Relaxed structures: In(101) on SiO2(110) (rutile structure)

The metal film is strained to fit the substrate, and the learned potential PET-MAD placed it. DFT then relaxed the substrate's upper half and the film's two nearest planes, with the rest of the film rigid.

The strained film alone (32 In atoms), relaxed in r2SCAN+rVV10:
32
Lattice="-5.9049 0 0 0 -13.3395 0 0 0 30.0552" pbc="T T F"
In -5.578 -5.335 16.232
In -5.556 -12.004 16.288
In -2.62 -10.368 16.269
In -5.586 -8.673 16.304
In -2.634 -7.04 16.265
In -2.619 -3.65 16.265
In -5.572 -1.993 16.302
In -2.614 -0.318 16.271
In -1.613 -12.011 18.903
In -4.563 -10.337 18.895
In -1.624 -8.685 18.905
In -4.576 -6.983 18.881
In -1.61 -5.343 18.857
In -4.576 -3.698 18.882
In -1.615 -1.998 18.906
In -4.56 -0.344 18.895
In -3.651 -12.016 21.427
In -0.699 -10.348 21.427
In -3.651 -8.681 21.427
In -0.699 -7.014 21.427
In -3.651 -5.346 21.427
In -0.699 -3.679 21.427
In -3.651 -2.011 21.427
In -0.699 -0.344 21.427
In -5.428 -12.016 24.127
In -2.476 -10.348 24.127
In -5.428 -8.681 24.127
In -2.476 -7.014 24.127
In -5.428 -5.346 24.127
In -2.476 -3.679 24.127
In -5.428 -2.011 24.127
In -2.476 -0.344 24.127

The substrate's slab alone (60 O and 30 Si atoms), relaxed in r2SCAN+rVV10:
90
Lattice="-5.9049 0 0 0 -13.3395 0 0 0 30.0552" pbc="T T F"
O -2.952 -10.675 5.5
O -2.952 -8.007 5.5
O -2.952 -5.339 5.5
O -2.952 -2.671 5.5
O -2.952 -0.003 5.5
O -4.816 -12.008 6.539
Si -2.952 -12.009 6.499
O -1.088 -12.008 6.537
O -4.816 -9.34 6.539
Si -2.952 -9.341 6.499
O -1.088 -9.34 6.537
O -4.816 -6.672 6.539
Si -2.952 -6.673 6.499
O -1.088 -6.672 6.537
O -4.816 -4.004 6.539
Si -2.952 -4.005 6.499
O -1.088 -4.004 6.537
O -4.816 -1.336 6.539
Si -2.952 -1.337 6.499
O -1.088 -1.336 6.537
Si 0.001 -10.674 6.781
Si 0.001 -8.006 6.781
Si 0.001 -5.338 6.781
Si 0.001 -2.67 6.781
Si 0.001 -0.002 6.781
O -2.952 -10.672 7.809
O -2.952 -8.005 7.809
O -2.952 -5.337 7.809
O -2.952 -2.669 7.809
O -2.952 -0.001 7.809
O 0 -10.672 8.478
O 0 -8.004 8.478
O 0 -5.336 8.478
O 0 -2.668 8.478
O 0 -0.001 8.478
O -4.099 -12.006 9.617
O -1.806 -12.006 9.617
Si 0 -12.006 9.617
Si -2.953 -10.672 9.617
O -4.099 -9.338 9.617
O -1.806 -9.338 9.617
Si 0 -9.338 9.617
Si -2.953 -8.004 9.617
O -4.099 -6.67 9.617
O -1.806 -6.67 9.617
Si 0 -6.67 9.617
Si -2.953 -5.336 9.617
O -4.099 -4.002 9.617
O -1.806 -4.002 9.617
Si 0 -4.002 9.617
Si -2.953 -2.668 9.617
O -4.099 -1.334 9.617
O -1.806 -1.334 9.617
Si 0 -1.334 9.617
Si -2.953 0 9.617
O 0 -10.672 10.756
O 0 -8.004 10.756
O 0 -5.336 10.756
O 0 -2.668 10.756
O 0 -0.001 10.756
O -2.953 -10.672 11.425
O -2.953 -8.005 11.425
O -2.953 -5.337 11.425
O -2.953 -2.669 11.425
O -2.953 -0.001 11.425
Si 0 -10.673 12.453
Si 0 -8.005 12.453
Si 0 -5.337 12.453
Si 0 -2.67 12.453
Si 0 -0.002 12.453
O -4.816 -12.007 12.696
Si -2.952 -12.008 12.735
O -1.089 -12.007 12.696
O -4.816 -9.339 12.696
Si -2.952 -9.34 12.735
O -1.089 -9.339 12.696
O -4.816 -6.671 12.696
Si -2.952 -6.672 12.735
O -1.089 -6.671 12.696
O -4.816 -4.003 12.696
Si -2.952 -4.005 12.735
O -1.089 -4.003 12.696
O -4.816 -1.336 12.696
Si -2.952 -1.337 12.735
O -1.089 -1.336 12.696
O -2.952 -10.674 13.734
O -2.952 -8.007 13.734
O -2.952 -5.339 13.734
O -2.952 -2.671 13.734
O -2.952 -0.003 13.734

The strained film alone (32 In atoms), relaxed in r2SCAN+rVV10:
32
Lattice="-5.9049 0 0 0 -13.3395 0 0 0 30.0552" pbc="T T F"
In -5.564 -12.013 16.317
In -2.611 -10.346 16.317
In -5.564 -8.678 16.317
In -2.611 -7.011 16.317
In -5.564 -5.343 16.317
In -2.611 -3.676 16.317
In -5.564 -2.008 16.317
In -2.611 -0.341 16.317
In -1.559 -12.01 18.904
In -4.512 -10.343 18.904
In -1.559 -8.675 18.904
In -4.512 -7.008 18.904
In -1.559 -5.34 18.904
In -4.512 -3.673 18.904
In -1.559 -2.005 18.904
In -4.512 -0.338 18.904
In -3.474 -12.012 21.407
In -0.522 -10.344 21.407
In -3.474 -8.677 21.407
In -0.522 -7.009 21.407
In -3.474 -5.342 21.407
In -0.522 -3.674 21.407
In -3.474 -2.007 21.407
In -0.522 -0.34 21.407
In -5.251 -12.012 24.106
In -2.299 -10.344 24.106
In -5.251 -8.677 24.106
In -2.299 -7.009 24.106
In -5.251 -5.342 24.106
In -2.299 -3.675 24.106
In -5.251 -2.007 24.106
In -2.299 -0.34 24.106
